Relaxed structures: CaGa2C2

In CaGa2C2, every Ga atom was replaced by Al or In. Each began in the structure of CaGa2C2, and the atoms and the lattice relaxed within its symmetry.

CaGa2C2 (P2/m), relaxed in r2SCAN (VASP) (doubtful):
{"group": "P2/m", "cell": {"a": 4.224, "b": 3.253, "c": 5.551, "beta": 105.88}, "sites": [["C", "1b", 0, 0.5, 0], ["C", "1g", 0.5, 0, 0.5], ["Ca", "1f", 0, 0.5, 0.5], ["Ga", "2m", 0.3011, 0, 0.1424]]}

CaGa2C2 (P2/m), relaxed in PBE (VASP):
{"group": "P2/m", "cell": {"a": 4.226, "b": 3.279, "c": 5.62, "beta": 105.78}, "sites": [["C", "1b", 0, 0.5, 0], ["C", "1g", 0.5, 0, 0.5], ["Ca", "1f", 0, 0.5, 0.5], ["Ga", "2m", 0.3019, 0, 0.145]]}

CaGa2C2 (P2/m), relaxed in PBEsol (GPAW):
{"group": "P2/m", "cell": {"a": 4.161, "b": 3.265, "c": 5.642, "beta": 104.97}, "sites": [["C", "1b", 0, 0.5, 0], ["C", "1g", 0.5, 0, 0.5], ["Ca", "1f", 0, 0.5, 0.5], ["Ga", "2m", 0.3041, 0, 0.1438]]}

CaGa2C2 (P2/m), relaxed in r2SCAN+rVV10 (VASP):
{"group": "P2/m", "cell": {"a": 4.211, "b": 3.244, "c": 5.532, "beta": 105.73}, "sites": [["C", "1b", 0, 0.5, 0], ["C", "1g", 0.5, 0, 0.5], ["Ca", "1f", 0, 0.5, 0.5], ["Ga", "2m", 0.3015, 0, 0.1419]]}

CaGa2C2 (P2/m), relaxed in WC (SIESTA):
{"group": "P2/m", "cell": {"a": 4.169, "b": 3.257, "c": 5.583, "beta": 105.23}, "sites": [["C", "1b", 0, 0.5, 0], ["C", "1g", 0.5, 0, 0.5], ["Ca", "1f", 0, 0.5, 0.5], ["Ga", "2m", 0.3043, 0, 0.1442]]}

CaAl2C2 (P2/m), relaxed in PBEsol (GPAW):
{"group": "P2/m", "cell": {"a": 4.174, "b": 3.175, "c": 5.73, "beta": 107.37}, "sites": [["Al", "2m", 0.2903, 0, 0.1528], ["C", "1b", 0, 0.5, 0], ["C", "1g", 0.5, 0, 0.5], ["Ca", "1f", 0, 0.5, 0.5]]}

CaAl2C2 (P2/m), relaxed in WC (SIESTA):
{"group": "P2/m", "cell": {"a": 4.166, "b": 3.187, "c": 5.741, "beta": 107.03}, "sites": [["Al", "2m", 0.2924, 0, 0.1521], ["C", "1b", 0, 0.5, 0], ["C", "1g", 0.5, 0, 0.5], ["Ca", "1f", 0, 0.5, 0.5]]}

CaIn2C2 (P2/m), unstable to distortion according to a learned potential, relaxed in PBE (VASP):
{"group": "P2/m", "cell": {"a": 4.091, "b": 3.545, "c": 6.568, "beta": 103.92}, "sites": [["C", "1b", 0, 0.5, 0], ["C", "1g", 0.5, 0, 0.5], ["Ca", "1f", 0, 0.5, 0.5], ["In", "2m", 0.3219, 0, 0.1658]]}

CaIn2C2 (P2/m), unstable to distortion according to a learned potential, relaxed in PBEsol (GPAW):
{"group": "P2/m", "cell": {"a": 4.019, "b": 3.494, "c": 6.459, "beta": 103.62}, "sites": [["C", "1b", 0, 0.5, 0], ["C", "1g", 0.5, 0, 0.5], ["Ca", "1f", 0, 0.5, 0.5], ["In", "2m", 0.3233, 0, 0.1652]]}

CaIn2C2 (P2/m), unstable to distortion according to a learned potential, relaxed in r2SCAN+rVV10 (VASP):
{"group": "P2/m", "cell": {"a": 4.07, "b": 3.519, "c": 6.459, "beta": 103.72}, "sites": [["C", "1b", 0, 0.5, 0], ["C", "1g", 0.5, 0, 0.5], ["Ca", "1f", 0, 0.5, 0.5], ["In", "2m", 0.3218, 0, 0.1643]]}

CaIn2C2 (P2/m), unstable to distortion according to a learned potential, relaxed in WC (SIESTA):
{"group": "P2/m", "cell": {"a": 4.003, "b": 3.516, "c": 6.553, "beta": 103.35}, "sites": [["C", "1b", 0, 0.5, 0], ["C", "1g", 0.5, 0, 0.5], ["Ca", "1f", 0, 0.5, 0.5], ["In", "2m", 0.326, 0, 0.1665]]}

CaIn2C2 (P2/m), held on the lattice of CaGa2C2, relaxed in r2SCAN (VASP) (doubtful):
{"group": "P2/m", "cell": {"a": 4.224, "b": 3.253, "c": 5.551, "beta": 105.89}, "sites": [["C", "1b", 0, 0.5, 0], ["C", "1g", 0.5, 0, 0.5], ["Ca", "1f", 0, 0.5, 0.5], ["In", "2m", 0.3163, 0, 0.1404]]}

CaIn2C2 (P2/m), held on the lattice of CaGa2C2, relaxed in PBE (VASP):
{"group": "P2/m", "cell": {"a": 4.225, "b": 3.279, "c": 5.621, "beta": 105.78}, "sites": [["C", "1b", 0, 0.5, 0], ["C", "1g", 0.5, 0, 0.5], ["Ca", "1f", 0, 0.5, 0.5], ["In", "2m", 0.3175, 0, 0.1427]]}

CaIn2C2 (P2/m), held on the lattice of CaGa2C2, relaxed in PBEsol (GPAW):
{"group": "P2/m", "cell": {"a": 4.16, "b": 3.265, "c": 5.643, "beta": 104.97}, "sites": [["C", "1b", 0, 0.5, 0], ["C", "1g", 0.5, 0, 0.5], ["Ca", "1f", 0, 0.5, 0.5], ["In", "2m", 0.318, 0, 0.1456]]}

CaIn2C2 (P2/m), held on the lattice of CaGa2C2, relaxed in WC (SIESTA):
{"group": "P2/m", "cell": {"a": 4.168, "b": 3.257, "c": 5.584, "beta": 105.23}, "sites": [["C", "1b", 0, 0.5, 0], ["C", "1g", 0.5, 0, 0.5], ["Ca", "1f", 0, 0.5, 0.5], ["In", "2m", 0.3179, 0, 0.1433]]}
